Relaxed structures from a DFT study of these cases:
- a Si dangling bond (backed by three Si) with added F near the interface of Al2O3 on Si(001)
- a Si dangling bond (backed by three Si) near the interface of Al2O3 on Si(001)

They can include metastable forms and reference structures, such as a clean host or a free molecule. Learned potentials proposed many of the starting structures, and made any amorphous part.

A periodic cell (Al54FH3O93Si104), relaxed in r2SCAN:
255
Lattice="10.8885 0 0 0 10.8885 0 0.0498 0.3116 31.9149" pbc="T T T"
O 1.457 4.256 0.031
O 4.045 7.109 0.107
Si 8.378 2.588 0.549
Si 0.242 5.308 0.521
Si 5.113 5.933 0.531
Si 6.011 10.445 0.49
Si 7.746 8.784 0.646
Si 10.707 0.449 0.689
Si 2.57 3.208 0.699
Si 3.05 8.268 0.716
Si 6.869 1.357 1.843
Si 1.385 6.982 1.806
Si 6.811 6.993 1.841
Si 9.568 4.186 1.873
Si 9.5 9.719 1.896
Si 1.438 1.571 1.963
Si 4.111 4.363 1.988
Si 4.316 9.703 1.998
Si 2.854 0.184 3.242
Si 5.526 2.868 3.16
Si 8.216 5.618 3.168
Si 0.047 8.34 3.183
Si 0.015 2.887 3.326
Si 2.716 5.69 3.315
Si 8.213 0.168 3.356
Si 5.551 8.298 3.375
Si 4.165 1.573 4.61
Si 6.864 4.252 4.556
Si 9.567 6.99 4.573
Si 1.427 9.708 4.563
Si 9.57 1.539 4.69
Si 1.39 4.285 4.651
Si 4.112 6.995 4.68
Si 6.886 9.677 4.715
Si 0.08 0.17 5.973
Si 5.502 0.198 6.004
Si 2.782 2.919 5.976
Si 8.205 2.932 5.996
Si 5.501 5.603 5.96
Si 0.035 5.655 5.989
Si 8.256 8.325 6.024
Si 2.762 8.377 5.996
Si 1.421 1.549 7.342
Si 4.14 4.274 7.34
Si 6.856 6.969 7.349
Si 6.86 1.564 7.374
Si 9.572 4.291 7.359
Si 1.41 7.013 7.363
Si 4.125 9.729 7.362
Si 9.617 9.716 7.353
Si 2.765 0.197 8.72
Si 8.25 0.193 8.711
Si 0.05 2.913 8.708
Si 5.488 2.936 8.716
Si 2.789 5.639 8.708
Si 8.224 5.646 8.728
Si 0.072 8.389 8.731
Si 5.499 8.354 8.709
Si 4.117 1.573 10.054
Si 9.587 1.559 10.109
Si 1.408 4.285 10.068
Si 6.858 4.291 10.08
Si 4.144 6.997 10.093
Si 9.576 7.052 10.064
Si 1.407 9.749 10.12
Si 6.88 9.722 10.067
Si 5.514 0.235 11.373
Si 2.76 2.909 11.433
Si 8.19 2.917 11.447
Si 0.055 5.699 11.389
Si 2.771 8.364 11.442
Si 0.049 0.213 11.522
Si 5.552 5.667 11.464
Si 8.23 8.377 11.475
Si 4.176 4.246 12.731
Si 9.549 4.363 12.71
Si 4.22 9.721 12.703
Si 6.831 1.542 12.826
Si 1.414 6.993 12.812
Si 1.43 1.579 12.887
Si 6.912 7.019 12.889
Si 9.557 9.734 12.896
Si 2.932 5.687 14.049
Si 10.893 3.111 14.098
Si 2.904 11.013 14.123
Si 5.472 2.923 14.178
Si 0.027 8.316 14.226
Si 5.499 8.421 14.154
Si 8.147 0.221 14.258
Si 8.253 5.603 14.253
Si 9.379 1.863 15.446
Si 1.496 4.44 15.399
Si 3.908 7.305 15.408
Si 1.424 9.765 15.45
Si 4.108 1.555 15.575
Si 6.721 4.33 15.595
Si 9.556 7.001 15.692
Si 6.76 9.757 15.695
Si 0.405 0.853 16.136
Si 2.154 2.445 16.491
Si 5.527 6.107 16.614
Si 0.474 5.995 16.851
Si 7.941 8.17 17.011
Si 5.583 0.47 17.092
Si 7.867 2.826 17.068
O 6.797 7.001 17.252
O 6.939 1.433 17.537
Si 1.98 8.821 17.521
O 1.235 7.33 17.556
F 0.137 0.535 17.803
H 4.845 5.511 17.791
O 3.533 8.752 17.952
O 2.088 2.297 18.17
O 0.434 5.049 18.206
O 8.531 8.76 18.399
O 8.302 3.349 18.512
O 5.203 0.339 18.749
O 1.418 9.719 18.935
Al 1.469 0.762 19.122
Al 1.033 3.58 19.23
Al 7.008 0.853 19.417
Al 3.83 8.121 19.529
O 8.775 0.596 19.629
O 2.494 4.606 19.566
O 5.52 7.573 19.576
Al 1.169 5.987 19.742
O 0.375 2.012 19.793
O 5.427 4.637 19.825
O 7.938 5.578 19.879
Al 8.671 9.625 19.929
Al 6.276 6.09 20.02
O 2.295 7.395 20.087
Al 7.628 3.741 20.168
O 10.71 7.143 20.162
O 6.585 2.26 20.329
O 6.929 10.125 20.346
O 2.751 0.782 20.415
Al 0.853 8.641 20.405
Al 4.412 10.987 20.397
Al 3.901 4.334 20.534
O 0.268 4.628 20.565
Al 9.811 1.582 20.662
Al 9.127 6.582 20.738
O 10.254 9.634 20.742
O 4.324 9.293 20.751
Al 6.094 8.638 20.994
O 8.124 8.086 21.103
O 9.066 3.113 21.193
O 4.06 2.868 21.496
O 6.114 6.597 21.77
O 5.213 0.654 21.891
Al 2.696 1.786 21.936
Al 5.813 2.433 22.042
O 3.449 5.383 21.989
O 10.565 0.89 22.079
O 6.905 4.019 22.059
Al 10.439 4.37 22.144
O 1.406 9.188 22.078
O 9.089 5.64 22.259
O 1.488 3.056 22.354
Al 10.644 10.001 22.518
Al 4.658 6.408 22.734
O 6.256 9.078 22.761
O 7.348 1.624 22.897
Al 8.223 8.406 22.912
Al 6.677 10.879 22.882
Al 8.304 3.076 22.989
Al 2.18 4.569 22.954
O 0.739 5.553 23.036
Al 7.224 5.532 23.111
O 10.025 8.257 23.14
O 8.389 10.185 23.227
O 2.145 0.835 23.296
O 3.989 7.903 23.253
Al 2.446 8.728 23.393
Al 0.409 1.768 23.529
O 10.054 3.128 23.471
O 5.259 2.692 23.914
Al 10.918 6.936 23.93
O 5.493 5.532 23.98
O 7.673 7.101 23.968
O 7.932 4.299 24.324
Al 4.994 9.134 24.267
O 10.772 10.757 24.257
O 2.99 4.08 24.413
O 5.745 10.791 24.479
O 1.47 7.809 24.554
Al 4.751 4.164 24.692
O 3.22 9.73 24.685
Al 9.142 10.463 24.832
Al 2.152 0.399 25.063
Al 5.075 1.387 25.057
O 1.043 2.013 25.288
O 10.257 6.115 25.339
Al 8.872 5.024 25.59
O 5.712 8.25 25.641
O 3.448 1.534 25.671
Al 7.403 7.645 25.656
O 8.549 9.024 25.678
Al 2.319 3.12 25.845
O 8.563 0.597 26.164
Al 1.997 8.4 26.19
O 7.729 6.062 26.447
O 1.46 10.183 26.429
O 5.879 2.001 26.528
O 4.501 4.315 26.468
O 1.855 4.883 26.53
O 3.47 7.409 26.749
O 9.881 4.189 26.803
Al 0.286 5.707 26.901
Al 3.395 5.672 27.048
Al 7.357 1.354 27.156
O 0.794 7.486 27.164
Al 5.185 8.084 27.413
Al 8.233 9.731 27.35
Al 4.74 2.844 27.666
O 2.742 2.866 27.719
O 7.262 8.261 27.66
Al 0.426 10.834 27.735
O 9.945 9.699 27.93
Al 9.679 2.948 27.99
O 7.963 2.626 28.165
Al 7.622 6.563 28.171
O 7.056 10.867 28.192
O 10.625 1.492 28.328
O 5.661 6.521 28.257
O 4.694 9.403 28.374
O 9.44 6.866 28.526
Al 10.647 8.109 28.47
O 0.524 5.204 28.669
O 4.444 1.334 28.755
O 3.325 5.253 28.83
Al 2.714 1.522 28.943
O 5.608 3.759 28.947
Al 1.913 4.172 28.869
O 1.809 10.924 28.926
Al 5.464 10.734 29.115
O 7.967 5.201 29.29
Al 5.006 5.382 29.416
Al 7.29 3.614 29.526
Al 9.822 5.389 29.614
O 9.914 3.494 29.672
O 1.657 2.674 29.886
O 0.578 8.577 29.861
Al 10.859 2.059 30.183
Al 1.407 9.934 30.375
O 5.721 10.918 30.829
O 0.401 0.422 31.035
O 5.524 5.557 31.032
O 7.547 3.149 31.148
O 10.305 6.012 31.153
H 8.221 8.723 31.175
H 3.435 2.898 31.531
O 2.637 9.62 31.489
O 9.801 1.994 31.884

A periodic cell (Al54FH3O93Si104), relaxed in r2SCAN:
255
Lattice="10.8885 0 0 0 10.8885 0 0.0498 0.3116 31.9149" pbc="T T T"
O 1.445 4.247 0.023
O 4.031 7.087 0.097
Si 0.236 5.304 0.526
Si 5.105 5.92 0.533
Si 6.005 10.435 0.479
Si 8.372 2.582 0.552
Si 7.729 8.762 0.631
Si 10.697 0.439 0.68
Si 2.556 3.195 0.694
Si 3.041 8.255 0.697
Si 6.861 1.339 1.835
Si 1.38 6.969 1.802
Si 6.798 6.977 1.839
Si 9.563 4.171 1.872
Si 9.487 9.695 1.875
Si 1.425 1.555 1.956
Si 4.097 4.345 1.982
Si 4.305 9.685 1.983
Si 5.504 2.838 3.148
Si 2.833 0.155 3.227
Si 8.195 5.59 3.16
Si 0.024 8.314 3.169
Si 8.197 0.135 3.342
Si 10.886 2.857 3.321
Si 2.698 5.664 3.309
Si 5.529 8.274 3.365
Si 6.843 4.217 4.541
Si 1.405 9.676 4.546
Si 4.143 1.538 4.595
Si 1.37 4.251 4.64
Si 9.546 6.958 4.56
Si 9.553 1.501 4.679
Si 4.094 6.964 4.67
Si 6.867 9.644 4.702
Si 5.476 5.561 5.946
Si 0.056 0.125 5.962
Si 5.474 0.158 5.987
Si 2.754 2.875 5.963
Si 8.178 2.889 5.977
Si 10.893 5.612 5.972
Si 2.732 8.339 5.979
Si 8.228 8.282 6.011
Si 1.395 1.5 7.33
Si 4.114 4.227 7.322
Si 9.541 4.244 7.34
Si 6.828 6.921 7.336
Si 1.38 6.967 7.338
Si 4.095 9.685 7.343
Si 9.589 9.666 7.34
Si 6.832 1.519 7.351
Si 2.735 0.14 8.71
Si 8.215 0.142 8.688
Si 0.013 2.859 8.686
Si 5.457 2.881 8.694
Si 2.756 5.591 8.678
Si 8.187 5.585 8.715
Si 0.034 8.32 8.712
Si 5.461 8.302 8.686
Si 4.101 1.509 10.037
Si 1.379 4.232 10.029
Si 6.844 9.663 10.039
Si 9.548 1.501 10.088
Si 6.823 4.223 10.068
Si 4.111 6.937 10.069
Si 9.545 6.976 10.055
Si 1.371 9.674 10.092
Si 5.497 0.169 11.368
Si 2.721 2.849 11.38
Si 8.146 2.846 11.44
Si 5.509 5.604 11.443
Si 10.903 5.604 11.379
Si 2.729 8.287 11.422
Si 8.187 8.315 11.441
Si 10.89 0.13 11.478
Si 4.13 4.176 12.697
Si 9.502 4.277 12.715
Si 4.151 9.678 12.672
Si 1.377 1.52 12.797
Si 6.806 1.471 12.846
Si 1.344 6.933 12.79
Si 6.878 6.958 12.858
Si 9.492 9.671 12.864
Si 2.78 5.516 14.009
Si 2.824 10.996 14.049
Si 10.813 2.929 14.054
Si 5.496 8.41 14.102
Si 5.414 2.849 14.166
Si 8.242 5.564 14.243
Si 10.838 8.265 14.193
Si 8.125 11.024 14.295
Si 1.409 4.172 15.349
Si 4.115 6.965 15.262
Si 1.405 9.69 15.359
Si 9.491 1.639 15.537
Si 6.785 4.185 15.539
Si 4.058 1.465 15.551
Si 9.561 6.917 15.728
Si 6.728 9.659 15.728
Si 0.432 0.58 16.495
Si 2.164 2.313 16.616
Si 2.641 8.148 16.606
Si 5.624 5.876 16.659
Si 0.512 5.784 16.786
Si 7.915 2.713 17.033
Si 5.546 0.419 17.087
O 1.54 7.031 17.148
Si 7.904 8.065 17.059
O 6.771 6.875 17.358
O 6.928 1.365 17.51
H 4.803 5.322 17.753
O 3.539 8.735 17.802
F 10.752 10.853 17.883
O 2.406 2.697 18.151
O 0.469 5.037 18.249
O 8.414 8.724 18.443
O 8.217 3.333 18.477
O 5.167 0.364 18.743
Al 1.245 3.575 19.176
Al 6.972 0.885 19.405
O 0.362 2.031 19.472
Al 3.602 8.361 19.486
O 1.634 9.903 19.542
O 8.731 0.602 19.628
O 2.593 4.749 19.612
O 5.332 7.654 19.64
O 5.537 4.687 19.829
O 7.913 5.652 19.831
Al 1.196 5.962 19.786
Al 6.26 6.233 19.985
Al 8.6 9.633 19.951
Al 1.253 0.587 20.116
Al 7.488 3.827 20.102
O 2.234 7.41 20.069
O 10.694 7.093 20.154
O 6.535 2.278 20.329
Al 4.36 0.251 20.391
Al 9.804 1.735 20.436
Al 0.843 8.615 20.428
O 6.864 10.197 20.404
O 2.848 1.116 20.619
O 0.426 4.531 20.624
Al 3.981 4.463 20.57
Al 9.081 6.643 20.699
O 4.229 9.454 20.744
O 10.157 9.539 20.776
Al 5.935 8.742 20.991
O 9.017 3.163 21.095
O 8.06 8.111 21.097
O 0.072 0.854 21.633
O 4.207 3.093 21.635
O 6.115 6.607 21.777
O 5.118 0.774 21.962
O 3.438 5.5 22.026
Al 5.869 2.518 22.072
O 6.935 4.055 22.067
Al 10.431 4.444 22.111
Al 3.037 1.876 22.206
O 9.089 5.684 22.214
O 1.349 9.147 22.168
O 1.677 3.017 22.5
Al 10.628 9.993 22.462
Al 4.677 6.47 22.768
O 6.181 9.129 22.756
O 7.356 1.657 22.89
Al 8.342 3.097 22.92
Al 8.193 8.44 22.887
Al 6.629 10.922 22.851
Al 2.199 4.63 22.973
O 0.715 5.567 23.072
Al 7.243 5.567 23.094
O 9.988 8.311 23.198
O 8.328 10.223 23.164
O 10.114 3.048 23.292
O 3.99 7.964 23.283
O 2.273 0.776 23.376
Al 2.443 8.772 23.447
Al 0.551 1.784 23.451
Al 10.917 6.987 23.95
O 5.292 2.738 23.977
O 5.53 5.573 24
O 7.672 7.141 23.961
O 10.633 10.994 24.023
O 8.041 4.327 24.28
Al 5.001 9.167 24.303
O 3.022 4.173 24.453
O 5.747 10.831 24.495
O 1.472 7.832 24.588
Al 4.774 4.223 24.725
O 3.229 9.699 24.832
Al 9.08 10.574 24.755
Al 2.245 0.463 25.146
Al 5.137 1.435 25.113
O 1.11 2.049 25.269
O 10.259 6.181 25.372
Al 8.893 5.065 25.598
Al 7.43 7.689 25.65
O 8.535 9.119 25.636
O 3.515 1.592 25.749
O 5.735 8.276 25.652
Al 2.33 3.199 25.863
O 8.588 0.678 26.145
Al 2.043 8.464 26.187
O 7.726 6.087 26.434
O 1.39 10.258 26.384
O 4.51 4.359 26.503
O 1.851 4.937 26.545
O 5.928 2.059 26.569
O 9.899 4.231 26.814
O 3.496 7.438 26.77
Al 0.294 5.777 26.933
Al 3.39 5.709 27.069
Al 7.402 1.406 27.18
O 0.839 7.553 27.188
Al 8.247 9.771 27.325
Al 5.197 8.105 27.411
O 7.31 8.287 27.642
O 2.736 2.914 27.741
Al 4.745 2.877 27.678
Al 0.403 10.884 27.728
O 9.943 9.734 27.929
Al 9.699 3.004 28.012
O 7.991 2.669 28.199
Al 7.641 6.589 28.161
O 7.079 10.901 28.182
O 10.624 1.534 28.341
O 5.693 6.564 28.281
O 4.716 9.44 28.354
O 9.479 6.872 28.485
Al 10.655 8.151 28.47
O 0.547 5.24 28.694
O 4.443 1.361 28.756
Al 2.712 1.545 28.939
Al 1.927 4.202 28.91
O 3.335 5.292 28.853
O 1.806 10.939 28.904
O 5.619 3.79 28.957
Al 5.48 10.767 29.101
O 7.986 5.241 29.301
Al 5.022 5.415 29.421
Al 7.297 3.658 29.542
Al 9.84 5.423 29.624
O 9.937 3.534 29.698
O 1.664 2.686 29.903
O 0.539 8.605 29.89
Al 10.863 2.084 30.196
Al 1.407 9.951 30.364
O 5.726 10.928 30.819
O 0.411 0.437 31.029
O 5.542 5.554 31.04
O 7.546 3.169 31.157
O 10.299 6.043 31.169
H 8.196 8.692 31.16
H 3.429 2.882 31.535
O 2.643 9.608 31.465
O 9.789 1.984 31.879

A periodic cell (Al54FH4O93Si104, charge -1), relaxed in r2SCAN:
256
Lattice="10.8885 0 0 0 10.8885 0 0.0498 0.3116 31.9149" pbc="T T T"
O 1.458 4.256 0
O 4.044 7.1 0.077
Si 8.37 2.58 0.544
Si 0.244 5.303 0.517
Si 5.112 5.928 0.52
Si 6.006 10.432 0.485
Si 7.741 8.768 0.627
Si 10.699 0.437 0.674
Si 2.568 3.204 0.68
Si 3.051 8.255 0.701
Si 6.866 1.338 1.829
Si 1.391 6.966 1.803
Si 6.812 6.973 1.822
Si 1.435 1.557 1.934
Si 9.574 4.167 1.864
Si 9.509 9.692 1.868
Si 4.106 4.36 1.969
Si 4.316 9.679 1.99
Si 5.517 2.855 3.125
Si 2.834 0.155 3.213
Si 8.212 5.596 3.152
Si 0.048 8.321 3.175
Si 8.221 0.138 3.324
Si 0.018 2.858 3.312
Si 2.718 5.673 3.315
Si 5.543 8.258 3.357
Si 6.864 4.218 4.528
Si 4.151 1.553 4.551
Si 1.39 4.253 4.641
Si 9.564 6.963 4.56
Si 1.442 9.665 4.563
Si 9.568 1.507 4.668
Si 4.098 6.985 4.689
Si 6.894 9.637 4.664
Si 0.066 0.121 5.944
Si 5.503 0.177 5.89
Si 5.488 5.554 5.928
Si 2.772 2.868 5.962
Si 8.206 2.904 5.971
Si 0.038 5.629 5.975
Si 8.238 8.284 6.011
Si 2.817 8.409 6.039
Si 1.382 1.504 7.322
Si 6.852 1.521 7.315
Si 4.133 4.229 7.32
Si 9.572 4.255 7.331
Si 6.855 6.884 7.326
Si 1.427 6.993 7.321
Si 9.613 9.665 7.337
Si 4.227 9.794 7.448
F 5.366 10.882 8.559
Si 8.237 0.136 8.682
Si 2.675 0.152 8.723
Si 0.023 2.865 8.684
Si 5.47 2.881 8.69
Si 2.764 5.585 8.672
Si 8.216 5.573 8.714
Si 5.496 8.217 8.697
Si 0.052 8.309 8.705
Si 4.09 1.51 10.045
Si 1.398 4.225 10.031
Si 6.87 9.63 10.045
Si 9.568 1.493 10.081
Si 6.84 4.219 10.063
Si 4.128 6.899 10.077
Si 9.564 6.973 10.055
Si 1.362 9.665 10.104
Si 5.518 0.167 11.373
Si 8.168 2.841 11.438
Si 2.74 2.857 11.401
Si 0.041 5.606 11.37
Si 2.762 8.289 11.414
Si 10.903 0.132 11.491
Si 5.534 5.591 11.457
Si 8.222 8.313 11.454
Si 4.156 4.171 12.716
Si 9.532 4.279 12.709
Si 4.18 9.68 12.682
Si 1.397 1.518 12.815
Si 6.822 1.466 12.848
Si 1.38 6.93 12.783
Si 6.905 6.955 12.861
Si 9.518 9.671 12.875
Si 2.821 5.522 14.02
Si 10.833 2.934 14.067
Si 5.523 8.409 14.109
Si 2.845 10.981 14.067
Si 5.445 2.849 14.179
Si 8.267 5.558 14.238
Si 10.88 8.269 14.182
Si 8.144 11.026 14.294
Si 4.143 6.97 15.279
Si 1.436 4.19 15.37
Si 1.432 9.669 15.387
Si 9.491 1.652 15.539
Si 6.818 4.186 15.55
Si 4.094 1.46 15.568
Si 9.591 6.933 15.697
Si 6.757 9.669 15.731
Si 0.46 0.607 16.427
Si 2.158 2.284 16.576
Si 2.666 8.136 16.633
Si 5.678 5.894 16.658
Si 0.514 5.803 16.766
Si 7.962 8.087 17.042
Si 5.579 0.417 17.104
Si 7.944 2.722 17.053
O 1.569 7.012 17.194
O 6.842 6.889 17.323
O 6.952 1.375 17.528
H 4.88 5.355 17.776
O 3.589 8.725 17.813
H 0.158 0.33 17.863
O 2.196 2.357 18.245
O 0.425 5.033 18.216
O 8.505 8.742 18.416
O 8.274 3.34 18.49
O 5.183 0.368 18.751
Al 1.071 3.625 19.246
Al 1.606 0.851 19.278
O 1.505 10.024 19.294
Al 7.013 0.885 19.412
Al 3.73 8.271 19.466
O 8.776 0.609 19.611
O 2.514 4.674 19.586
O 5.432 7.623 19.605
O 0.341 2.055 19.688
Al 1.166 6.049 19.742
O 5.441 4.691 19.837
O 7.928 5.617 19.865
Al 8.643 9.637 19.941
Al 6.266 6.165 20.019
O 2.252 7.472 20.02
Al 7.616 3.78 20.148
O 10.695 7.206 20.096
O 6.576 2.289 20.331
O 6.905 10.167 20.339
Al 4.429 0.203 20.428
Al 0.859 8.779 20.361
O 2.884 1.047 20.514
Al 9.827 1.607 20.628
Al 3.915 4.426 20.569
O 0.297 4.679 20.585
Al 9.125 6.636 20.705
O 4.28 9.396 20.723
O 10.171 9.627 20.811
Al 6.025 8.707 20.985
O 8.083 8.108 21.097
O 9.068 3.139 21.168
O 4.134 3.034 21.63
O 6.111 6.621 21.782
O 5.22 0.729 21.939
O 10.612 0.934 22.045
O 3.414 5.495 21.998
Al 2.812 1.905 22.061
Al 5.849 2.498 22.073
O 6.928 4.056 22.061
Al 10.44 4.436 22.145
O 1.38 9.215 22.118
O 9.09 5.694 22.237
O 1.524 3.112 22.38
Al 10.644 10.038 22.519
Al 4.657 6.466 22.749
O 6.22 9.135 22.752
O 7.369 1.668 22.915
Al 8.214 8.444 22.896
Al 6.671 10.929 22.911
Al 8.328 3.119 22.974
Al 2.179 4.643 22.968
O 0.725 5.603 23.062
Al 7.226 5.576 23.099
O 10.002 8.304 23.185
O 2.181 0.892 23.34
O 3.985 7.961 23.267
O 8.357 10.218 23.251
Al 2.433 8.771 23.411
Al 0.429 1.81 23.512
O 10.072 3.172 23.451
Al 10.91 6.99 23.95
O 5.296 2.729 23.97
O 5.49 5.57 23.986
O 7.659 7.147 23.962
O 10.752 10.824 24.246
O 7.953 4.348 24.311
Al 4.987 9.177 24.281
O 3 4.12 24.416
O 5.742 10.828 24.51
O 1.47 7.843 24.575
Al 4.755 4.205 24.707
O 3.211 9.76 24.726
Al 9.136 10.493 24.838
Al 2.154 0.451 25.094
Al 5.081 1.424 25.096
O 1.046 2.062 25.297
O 10.249 6.164 25.358
Al 8.873 5.063 25.594
O 5.713 8.285 25.647
O 3.453 1.58 25.713
Al 7.403 7.679 25.651
O 8.549 9.055 25.698
Al 2.314 3.176 25.856
O 8.563 0.624 26.181
Al 2.007 8.444 26.197
O 7.718 6.095 26.444
O 1.438 10.224 26.432
O 4.487 4.346 26.483
O 1.848 4.931 26.512
O 5.883 2.027 26.564
O 9.878 4.223 26.808
O 3.473 7.438 26.759
Al 0.286 5.746 26.91
Al 3.38 5.704 27.061
Al 7.362 1.381 27.177
O 0.804 7.524 27.176
Al 5.184 8.109 27.415
Al 8.228 9.756 27.364
O 2.723 2.91 27.742
Al 4.723 2.868 27.675
O 7.257 8.288 27.678
Al 0.412 10.862 27.744
Al 9.681 2.981 27.995
O 9.938 9.723 27.951
O 7.968 2.657 28.176
Al 7.618 6.588 28.171
O 7.053 10.892 28.207
O 10.615 1.518 28.333
O 5.657 6.545 28.26
O 4.684 9.434 28.363
O 9.446 6.881 28.514
Al 10.646 8.133 28.476
O 0.529 5.227 28.674
O 4.426 1.358 28.763
O 3.315 5.285 28.846
Al 2.698 1.544 28.947
O 5.602 3.781 28.947
Al 1.909 4.196 28.923
O 1.804 10.938 28.922
Al 5.452 10.758 29.115
O 7.966 5.227 29.291
Al 5.003 5.405 29.415
Al 7.282 3.643 29.531
Al 9.821 5.411 29.616
O 9.919 3.521 29.678
O 1.643 2.681 29.904
O 0.573 8.583 29.872
Al 10.842 2.07 30.19
Al 1.408 9.942 30.372
O 5.707 10.923 30.826
O 0.395 0.423 31.017
O 5.538 5.554 31.024
O 7.543 3.161 31.144
O 10.303 6.029 31.155
H 8.203 8.709 31.151
H 3.442 2.904 31.511
O 2.64 9.616 31.479
O 9.785 1.98 31.864
